Relaxed structures: SnPtO4

Films of SnPtO4 with (110) faces were cut to different thicknesses. Each has the bulk's composition, and bare surfaces. Indices refer to the conventional cell of the ordered crystal (I41md). On the tetragonal axes of the simpler crystal in which Sn and Pt aren't told apart, (110) is of the type {100}. The in-plane lattice was held at the bulk's, and all atoms relaxed.

SnPtO4 (I41md), relaxed in r2SCAN+rVV10:
{"group": "I4_1md", "cell": {"a": 6.541, "c": 6.395}, "sites": [["O", "8b", 0, 0.3074, 0.7498], ["O", "8b", 0, 0.309, 0.2424], ["Pt", "4a", 0, 0, 0.7496], ["Sn", "4a", 0, 0, 0.2442]]}

The (110) surface of SnPtO4 (I41md), 4.6 Å film, relaxed in HSE06:
12
Lattice="5.6153 -0.0239 0 -1.9956 5.2488 0 0 0 17.101" pbc="T T F"
O 1.567 4.873 6.403
O -0.396 2.149 6.45
Sn 0.112 3.839 7.339
Pt 3.762 1.262 7.43
O 2.09 0.443 8.207
O 3.803 3.223 8.174
O 4.801 0.598 8.927
O 1.092 3.068 8.894
Pt 2.764 3.886 9.671
Sn 1.11 1.215 9.762
O 2.565 2.248 10.698
O -1.393 4.773 10.651

The (110) surface of SnPtO4 (I41md), 4.6 Å film, relaxed in PBEsol:
12
Lattice="5.634 0 0 -1.9798 5.2747 0 0 0 17.101" pbc="T T F"
O 1.627 4.922 6.397
O -0.319 2.095 6.492
Sn 0.129 3.87 7.332
Pt 3.804 1.28 7.438
O 3.73 3.268 8.041
O 2.071 0.504 8.153
O 1.081 3.141 8.948
O 4.72 0.631 9.06
Pt 2.814 3.917 9.663
Sn 1.119 1.233 9.769
O -1.308 4.732 10.609
O 2.617 2.285 10.704

The (110) surface of SnPtO4 (I41md), 4.6 Å film, relaxed in r2SCAN:
12
Lattice="5.6374 -0.0127 0 -1.9929 5.2734 0 0 0 17.101" pbc="T T F"
O 1.595 4.897 6.396
O -0.355 2.132 6.463
Sn 0.114 3.864 7.338
Pt 3.79 1.27 7.428
O 3.785 3.271 8.105
O 2.083 0.463 8.19
O 1.087 3.099 8.911
O 4.782 0.634 8.996
Pt 2.794 3.907 9.673
Sn 1.111 1.227 9.763
O -1.351 4.768 10.638
O 2.592 2.261 10.705

The (110) surface of SnPtO4 (I41md), 4.6 Å film, relaxed in r2SCAN+rVV10:
12
Lattice="5.623 -0.0056 0 -1.9811 5.2624 0 0 0 17.101" pbc="T T F"
O 1.609 4.884 6.407
O -0.338 2.118 6.476
Sn 0.117 3.859 7.34
Pt 3.781 1.274 7.43
O 3.769 3.275 8.095
O 2.066 0.474 8.177
O 1.076 3.106 8.924
O 4.76 0.644 9.006
Pt 2.791 3.905 9.671
Sn 1.107 1.228 9.761
O -1.329 4.749 10.625
O 2.6 2.253 10.694

The (110) surface of SnPtO4 (I41md), 6.9 Å film, relaxed in HSE06:
18
Lattice="5.6153 -0.0239 0 -1.9956 5.2488 0 0 0 19.4166" pbc="T T F"
O 1.455 4.914 6.392
O -0.404 2.132 6.478
Sn -0.001 3.9 7.33
Pt 3.722 1.289 7.443
O 1.988 0.527 8.206
O 3.857 3.182 8.249
O 1.121 3.195 8.847
O 4.801 0.537 8.877
Sn 0.939 1.355 9.708
Pt 2.728 3.937 9.708
O -1.185 4.684 10.539
O 2.597 2.172 10.569
O -0.205 2.046 11.211
O 1.623 4.729 11.168
Pt -0.101 3.938 11.974
Sn 3.652 1.37 12.087
O 2.138 0.371 12.938
O 4.09 3.089 13.024

The (110) surface of SnPtO4 (I41md), 6.9 Å film, relaxed in PBEsol:
18
Lattice="5.634 0 0 -1.9798 5.2747 0 0 0 19.4166" pbc="T T F"
O 1.528 4.939 6.414
O -0.361 2.096 6.523
Sn 0.007 3.932 7.323
Pt 3.735 1.316 7.448
O 1.94 0.603 8.112
O 3.785 3.262 8.148
O 1.08 3.272 8.916
O 4.713 0.619 9.023
Sn 0.952 1.374 9.708
Pt 2.76 3.984 9.708
O -1.077 4.63 10.394
O 2.684 2.161 10.501
O -0.117 2.028 11.304
O 1.723 4.69 11.268
Pt -0.081 3.959 11.969
Sn 3.679 1.388 12.094
O 2.089 0.399 12.894
O 4.087 3.166 13.003

The (110) surface of SnPtO4 (I41md), 6.9 Å film, relaxed in r2SCAN:
18
Lattice="5.6374 -0.0127 0 -1.9929 5.2734 0 0 0 19.4166" pbc="T T F"
O 1.5 4.921 6.402
O -0.365 2.116 6.499
Sn 0 3.925 7.326
Pt 3.74 1.302 7.436
O 1.959 0.559 8.159
O 3.833 3.238 8.186
O 1.092 3.24 8.885
O 4.76 0.595 8.963
Sn 0.948 1.369 9.708
Pt 2.75 3.97 9.708
O 2.649 2.161 10.532
O -1.115 4.665 10.453
O 1.685 4.726 11.231
O -0.165 2.03 11.258
Pt -0.095 3.959 11.98
Sn 3.675 1.38 12.09
O 2.109 0.402 12.918
O 4.08 3.134 13.015

The (110) surface of SnPtO4 (I41md), 6.9 Å film, relaxed in r2SCAN+rVV10:
18
Lattice="5.623 -0.0056 0 -1.9811 5.2624 0 0 0 19.4166" pbc="T T F"
O 1.518 4.904 6.418
O -0.347 2.101 6.517
Sn 0.006 3.918 7.331
Pt 3.733 1.304 7.442
O 1.946 0.567 8.15
O 3.818 3.243 8.177
O 1.082 3.245 8.901
O 4.737 0.608 8.98
Sn 0.948 1.368 9.708
Pt 2.749 3.968 9.708
O -1.095 4.648 10.436
O 2.657 2.154 10.516
O 1.695 4.714 11.239
O -0.153 2.021 11.266
Pt -0.091 3.953 11.975
Sn 3.666 1.382 12.086
O 2.088 0.414 12.9
O 4.057 3.145 12.998

The (110) surface of SnPtO4 (I41md), 9.3 Å film, relaxed in HSE06:
24
Lattice="5.6153 -0.0239 0 -1.9956 5.2488 0 0 0 21.7322" pbc="T T F"
O -0.419 2.133 6.449
O 1.474 4.914 6.374
Sn 0.04 3.866 7.325
Pt 3.741 1.271 7.446
O 2.046 0.461 8.233
O 3.909 3.164 8.293
O 1.191 3.104 8.783
O 4.817 0.527 8.883
Sn 0.998 1.306 9.716
Pt 2.737 3.922 9.699
O 2.641 2.153 10.582
O -1.299 4.757 10.64
O 1.509 4.745 11.092
O -0.166 2.165 11.15
Sn 3.806 1.294 12.016
Pt -0.071 3.934 12.033
O 2.009 0.539 12.85
O 3.998 3.092 12.949
O 1.101 3.176 13.439
O 4.854 0.449 13.5
Pt 0.933 1.282 14.287
Sn 2.848 3.854 14.407
O 2.388 2.121 15.283
O -1.334 4.926 15.358

The (110) surface of SnPtO4 (I41md), 9.3 Å film, relaxed in PBEsol:
24
Lattice="5.634 0 0 -1.9798 5.2747 0 0 0 21.7322" pbc="T T F"
O 1.561 4.939 6.384
O -0.365 2.102 6.474
Sn 0.058 3.903 7.311
Pt 3.775 1.293 7.443
O 2.019 0.527 8.15
O 3.859 3.234 8.196
O 1.141 3.181 8.858
O 4.743 0.586 9.01
Sn 1.009 1.314 9.71
Pt 2.767 3.953 9.696
O 2.713 2.134 10.513
O -1.195 4.713 10.538
O -0.104 2.134 11.219
O 1.622 4.713 11.195
Sn 3.826 1.314 12.023
Pt -0.05 3.953 12.036
O 1.926 0.586 12.722
O 3.958 3.181 12.874
O 1.042 3.234 13.536
O 4.836 0.527 13.582
Pt 0.958 1.293 14.289
Sn 2.875 3.903 14.421
O 2.452 2.102 15.258
O -1.256 4.939 15.348

The (110) surface of SnPtO4 (I41md), 9.3 Å film, relaxed in r2SCAN:
24
Lattice="5.6374 -0.0127 0 -1.9929 5.2734 0 0 0 21.7322" pbc="T T F"
O -0.4 2.128 6.436
O 1.503 4.936 6.357
Sn 0.045 3.889 7.31
Pt 3.763 1.28 7.432
O 2.049 0.465 8.22
O 3.927 3.199 8.267
O 1.19 3.124 8.779
O 4.807 0.565 8.929
Sn 1.01 1.316 9.714
Pt 2.755 3.951 9.693
O 2.668 2.159 10.57
O -1.292 4.781 10.635
O 1.526 4.775 11.097
O -0.151 2.166 11.162
Sn 3.829 1.31 12.018
Pt -0.063 3.957 12.039
O 1.989 0.572 12.803
O 4.009 3.118 12.953
O 4.868 0.459 13.512
O 1.108 3.205 13.465
Pt 0.945 1.286 14.3
Sn 2.864 3.882 14.422
O 2.418 2.122 15.296
O -1.315 4.942 15.376

The (110) surface of SnPtO4 (I41md), 9.3 Å film, relaxed in r2SCAN+rVV10:
24
Lattice="5.623 -0.0056 0 -1.9811 5.2624 0 0 0 21.7322" pbc="T T F"
O 1.525 4.916 6.376
O -0.377 2.11 6.458
Sn 0.049 3.884 7.316
Pt 3.757 1.282 7.439
O 2.03 0.48 8.206
O 3.907 3.206 8.255
O 1.171 3.137 8.807
O 4.777 0.58 8.955
Sn 1.007 1.317 9.715
Pt 2.753 3.949 9.697
O 2.676 2.15 10.554
O -1.264 4.76 10.614
O 1.548 4.757 11.119
O -0.136 2.153 11.178
Sn 3.818 1.314 12.017
Pt -0.059 3.952 12.036
O 1.966 0.583 12.778
O 3.982 3.134 12.926
O 4.841 0.477 13.527
O 1.095 3.209 13.477
Pt 0.945 1.285 14.293
Sn 2.86 3.881 14.416
O 2.435 2.107 15.274
O -1.286 4.919 15.356

The (110) surface of SnPtO4 (I41md), 11.6 Å film, relaxed in HSE06:
30
Lattice="5.6153 -0.0239 0 -1.9956 5.2488 0 0 0 24.0479" pbc="T T F"
O 1.452 4.927 6.378
O -0.435 2.144 6.458
Sn 0.012 3.888 7.325
Pt 3.715 1.287 7.445
O 2.007 0.49 8.222
O 3.877 3.183 8.282
O 1.157 3.141 8.797
O 4.785 0.539 8.887
Sn 0.951 1.33 9.708
Pt 2.718 3.933 9.705
O 2.599 2.159 10.567
O -1.293 4.767 10.639
O -0.231 2.17 11.133
O 1.534 4.731 11.135
Sn 3.739 1.332 12.024
Pt -0.087 3.939 12.024
O 2.08 0.486 12.913
O 3.923 3.159 12.915
O 1.112 3.101 13.409
O 4.913 0.555 13.481
Pt 0.917 1.314 14.343
Sn 2.721 3.97 14.339
O 2.628 2.033 15.161
O -1.271 4.823 15.251
O -0.192 2.135 15.766
O 1.563 4.664 15.826
Pt 3.705 1.294 16.603
Sn -0.17 4.014 16.723
O 3.97 2.959 17.59
O 2.293 0.478 17.67

The (110) surface of SnPtO4 (I41md), 11.6 Å film, relaxed in PBEsol:
30
Lattice="5.634 0 0 -1.9798 5.2747 0 0 0 24.0479" pbc="T T F"
O 1.529 4.956 6.393
O -0.383 2.112 6.499
Sn 0.02 3.927 7.316
Pt 3.739 1.312 7.451
O 1.966 0.561 8.136
O 3.818 3.259 8.19
O 1.102 3.227 8.877
O 4.701 0.611 9.028
Sn 0.959 1.346 9.704
Pt 2.743 3.974 9.705
O 2.67 2.149 10.496
O -1.192 4.729 10.532
O -0.159 2.139 11.218
O 1.637 4.703 11.24
Sn 3.754 1.352 12.024
Pt -0.073 3.961 12.024
O 2.001 0.547 12.808
O 3.886 3.24 12.83
O 1.04 3.183 13.516
O 4.88 0.617 13.552
Pt 0.93 1.327 14.343
Sn 2.75 4.008 14.344
O 2.727 1.978 15.02
O -1.173 4.803 15.171
O -0.117 2.082 15.858
O 1.662 4.675 15.911
Pt 3.722 1.324 16.597
Sn -0.137 4.036 16.732
O 3.939 3.021 17.549
O 2.276 0.535 17.655

The (110) surface of SnPtO4 (I41md), 11.6 Å film, relaxed in r2SCAN:
30
Lattice="5.6374 -0.0127 0 -1.9929 5.2734 0 0 0 24.0479" pbc="T T F"
O 1.489 4.942 6.366
O -0.406 2.133 6.456
Sn 0.013 3.913 7.309
Pt 3.736 1.297 7.43
O 1.994 0.507 8.187
O 3.876 3.227 8.235
O 1.138 3.176 8.81
O 4.759 0.584 8.946
Sn 0.959 1.342 9.7
Pt 2.736 3.963 9.697
O 2.632 2.157 10.54
O -1.265 4.782 10.606
O -0.206 2.162 11.156
O 1.577 4.746 11.167
Sn 3.758 1.349 12.024
Pt -0.079 3.961 12.024
O 2.067 0.514 12.881
O 3.919 3.197 12.892
O 1.106 3.139 13.442
O 4.91 0.579 13.508
Sn 2.742 4 14.348
Pt 0.926 1.324 14.351
O 2.69 2.018 15.101
O -1.242 4.825 15.238
O -0.163 2.132 15.813
O 1.596 4.676 15.86
Pt 3.717 1.311 16.618
Sn -0.156 4.03 16.739
O 3.961 3 17.592
O 2.281 0.5 17.682

The (110) surface of SnPtO4 (I41md), 11.6 Å film, relaxed in r2SCAN+rVV10:
30
Lattice="5.623 -0.0056 0 -1.9811 5.2624 0 0 0 24.0479" pbc="T T F"
O 1.508 4.923 6.39
O -0.382 2.114 6.484
Sn 0.017 3.906 7.321
Pt 3.729 1.298 7.442
O 1.977 0.519 8.181
O 3.858 3.233 8.231
O 1.124 3.185 8.838
O 4.732 0.598 8.974
Sn 0.957 1.342 9.706
Pt 2.735 3.961 9.705
O 2.64 2.149 10.53
O -1.238 4.762 10.59
O -0.19 2.15 11.175
O 1.595 4.729 11.189
Sn 3.75 1.352 12.024
Pt -0.074 3.955 12.024
O 2.046 0.527 12.859
O 3.9 3.206 12.873
O 4.886 0.593 13.518
O 1.091 3.148 13.458
Pt 0.927 1.324 14.343
Sn 2.741 3.996 14.342
O 2.699 2.007 15.073
O -1.215 4.806 15.21
O -0.15 2.12 15.817
O 1.612 4.661 15.867
Pt 3.707 1.313 16.606
Sn -0.151 4.023 16.727
O 3.934 3.013 17.564
O 2.258 0.513 17.658
